Relaxed point defects in PdSi (Pnma)

Each is one defect in a periodic cell, named by the atoms that it adds and removes. Nearby atoms may have rearranged, and its site needn't be the most stable one. Unless it was free, the lattice is the bulk crystal's, which may come from another functional.

Bi in place of one Si atom (BiPd32Si31), relaxed in r2SCAN:
64
Lattice="-5.582 6.9017 -6.1317 5.582 6.9017 -6.1317 0 13.8034 -24.5268" pbc="T T T"
Si 0.975 24.994 -33.295
Pd -2.815 23.263 -32.582
Pd 2.774 23.296 -32.567
Pd -0.018 23.291 -31.833
Si -1.754 21.568 -31.163
Si 3.738 21.568 -31.128
Pd 0.07 21.568 -29.494
Si 4.521 19.78 -28.074
Si -0.948 19.859 -28.015
Si 0.976 18.12 -27.142
Pd -2.721 19.679 -26.371
Pd 2.755 19.835 -26.413
Pd -0.018 16.395 -25.717
Pd 0.008 19.857 -25.685
Si -1.785 18.048 -24.925
Si 3.717 18.057 -24.948
Si -3.757 16.392 -24.085
Si 1.808 16.38 -24.112
Pd -0.035 14.666 -23.454
Pd 0.038 18.12 -23.365
Pd 2.931 14.666 -22.764
Pd -2.768 14.666 -22.623
Si -1.061 16.454 -21.942
Si -4.586 14.666 -21.007
Bi 1.002 14.666 -20.922
Pd -2.827 16.398 -20.282
Pd -0.117 12.727 -19.466
Pd -0.117 16.606 -19.466
Si 3.772 14.666 -18.861
Si -1.827 14.666 -18.825
Si 1.786 12.922 -17.952
Si -3.764 12.949 -17.937
Pd 0.018 11.151 -17.187
Pd 0.009 14.666 -17.247
Pd -2.771 11.213 -16.504
Pd 2.81 11.239 -16.487
Si -0.948 9.473 -15.752
Si -0.972 12.931 -15.787
Si -4.607 11.239 -14.9
Si 0.976 11.212 -14.879
Si 0.964 14.666 -14.914
Pd -2.808 12.938 -14.172
Pd 2.767 12.971 -14.187
Pd -2.721 9.653 -14.107
Pd -0.018 12.937 -13.454
Pd 0.008 9.475 -13.422
Si -1.785 11.285 -12.661
Si 3.717 11.276 -12.684
Si -3.796 9.508 -11.82
Si 1.818 9.482 -11.805
Pd 0.009 7.764 -11.094
Pd 0.038 11.212 -11.101
Pd -2.787 7.764 -10.396
Pd 2.814 7.764 -10.357
Si -0.975 6.05 -9.652
Si -0.975 9.479 -9.652
Si 0.981 7.764 -8.76
Pd -0.018 6.041 -7.306
Si 1.825 6.038 -5.69
Si -3.774 6.05 -5.717
Pd 0.018 4.378 -4.924
Pd -2.771 4.316 -4.241
Pd 2.81 4.29 -4.224
Si -0.972 2.598 -3.524
